Relaxed surfaces of FeCrP2 (Pmn21)

Miller indices refer to the conventional cell with roughly a = 3.1 Å, b = 5.2 Å, c = 5.9 Å. A slab's termination, or an adsorbate's site, needn't be the most stable one. Unless it was free, the lattice is the bulk crystal's, which may come from another functional.

A (101) slab (6 Cr, 6 Fe and 12 P atoms, net moment 17.8 μB), relaxed in RPBE with the first 14 atoms held:
24
Lattice="5.2803 0 0 0 6.7031 0 0 0 21.5232" pbc="T T F"
P 3.011 1.54 5.859
P 2.27 4.892 5.859
Fe 1.345 2.878 6.762
Fe 3.935 6.23 6.762
Cr 1.407 0.144 6.913
Cr 3.873 3.495 6.913
P 4.944 1.53 7.492
P 0.336 4.882 7.492
P 2.993 0.134 8.64
P 2.288 3.486 8.64
Fe 1.309 1.517 9.362
Fe 3.971 4.869 9.362
Cr 3.923 2.078 9.655
Cr 1.357 5.43 9.655
P 4.966 0.13 10.325
P 0.314 3.482 10.325
P 2.276 2.058 11.513
P 3.005 5.409 11.513
Fe 1.243 0.073 12.002
Fe 4.037 3.425 12.002
Cr 3.998 0.708 12.32
Cr 1.282 4.06 12.32
P 0.351 2.078 13.179
P 4.929 5.429 13.179

A (101) slab (6 Cr, 6 Fe and 12 P atoms, net moment 17.8 μB), relaxed in RPBE with the first 14 atoms held:
24
Lattice="5.2803 0 0 0 6.7031 0 0 0 21.5232" pbc="T T F"
P 0.35 2.069 5.812
P 4.93 5.421 5.812
Cr 3.997 0.698 6.671
Cr 1.284 4.049 6.671
Fe 1.251 0.063 6.986
Fe 4.029 3.415 6.986
P 2.276 2.049 7.495
P 3.004 5.4 7.495
P 4.974 0.12 8.64
P 0.306 3.472 8.64
Cr 3.923 2.078 9.368
Cr 1.357 5.43 9.368
Fe 1.309 1.517 9.661
Fe 3.971 4.869 9.661
P 2.992 0.132 10.305
P 2.288 3.483 10.305
P 4.945 1.523 11.51
P 0.335 4.875 11.51
Cr 1.414 0.135 12.068
Cr 3.866 3.487 12.068
Fe 1.352 2.875 12.21
Fe 3.928 6.227 12.21
P 3.009 1.534 13.127
P 2.271 4.885 13.127

A (101) slab with H added as an adsorbate (6 Cr, 6 Fe, 1 H and 12 P atoms, net moment 17.3 μB), relaxed in RPBE with the first 14 atoms held:
25
Lattice="5.2803 0 0 0 6.7031 0 0 0 21.5232" pbc="T T F"
P 0.35 2.069 5.812
P 4.93 5.421 5.812
Cr 3.997 0.698 6.671
Cr 1.284 4.049 6.671
Fe 1.251 0.063 6.986
Fe 4.029 3.415 6.986
P 2.276 2.049 7.495
P 3.004 5.4 7.495
P 4.974 0.12 8.64
P 0.306 3.472 8.64
Cr 3.923 2.078 9.368
Cr 1.357 5.43 9.368
Fe 1.309 1.517 9.661
Fe 3.971 4.869 9.661
P 2.99 0.134 10.302
P 2.294 3.48 10.295
P 4.929 1.519 11.481
P 0.281 4.888 11.487
Cr 1.4 0.151 12.062
Cr 3.869 3.468 12.068
Fe 1.324 2.878 12.178
Fe 3.92 6.252 12.233
P 2.974 1.562 13.101
P 2.282 4.88 13.096
H 2.035 4.848 14.505

A (101) slab with H added as an adsorbate (6 Cr, 6 Fe, 1 H and 12 P atoms, net moment 17.1 μB), relaxed in RPBE with the first 14 atoms held:
25
Lattice="5.2803 0 0 0 6.7031 0 0 0 21.5232" pbc="T T F"
P 3.011 1.54 5.859
P 2.27 4.892 5.859
Fe 1.345 2.878 6.762
Fe 3.935 6.23 6.762
Cr 1.407 0.144 6.913
Cr 3.873 3.495 6.913
P 4.944 1.53 7.492
P 0.336 4.882 7.492
P 2.993 0.134 8.64
P 2.288 3.486 8.64
Fe 1.309 1.517 9.362
Fe 3.971 4.869 9.362
Cr 3.923 2.078 9.655
Cr 1.357 5.43 9.655
P 0.308 3.482 10.322
P 4.967 0.13 10.353
P 2.273 2.071 11.458
P 3.012 5.382 11.452
Fe 4.03 3.42 12.006
Fe 1.301 0.083 12.098
Cr 1.282 4.037 12.323
Cr 3.954 0.675 12.363
P 0.301 2.081 13.18
P 4.921 5.401 13.181
H 2.397 0.276 13.324

A (101) slab with H added as an adsorbate (6 Cr, 6 Fe, 1 H and 12 P atoms, net moment 16.9 μB), relaxed in RPBE with the first 14 atoms held:
25
Lattice="5.2803 0 0 0 6.7031 0 0 0 21.5232" pbc="T T F"
P 0.35 2.069 5.812
P 4.93 5.421 5.812
Cr 3.997 0.698 6.671
Cr 1.284 4.049 6.671
Fe 1.251 0.063 6.986
Fe 4.029 3.415 6.986
P 2.276 2.049 7.495
P 3.004 5.4 7.495
P 4.974 0.12 8.64
P 0.306 3.472 8.64
Cr 3.923 2.078 9.368
Cr 1.357 5.43 9.368
Fe 1.309 1.517 9.661
Fe 3.971 4.869 9.661
P 2.986 0.131 10.331
P 2.294 3.485 10.302
P 4.952 1.533 11.454
P 0.348 4.836 11.455
Cr 1.357 0.107 12.149
Cr 3.877 3.472 12.075
Fe 1.348 2.873 12.183
Fe 3.969 6.224 12.26
P 2.973 1.554 13.129
P 2.284 4.853 13.132
H 5.263 6.528 13.306
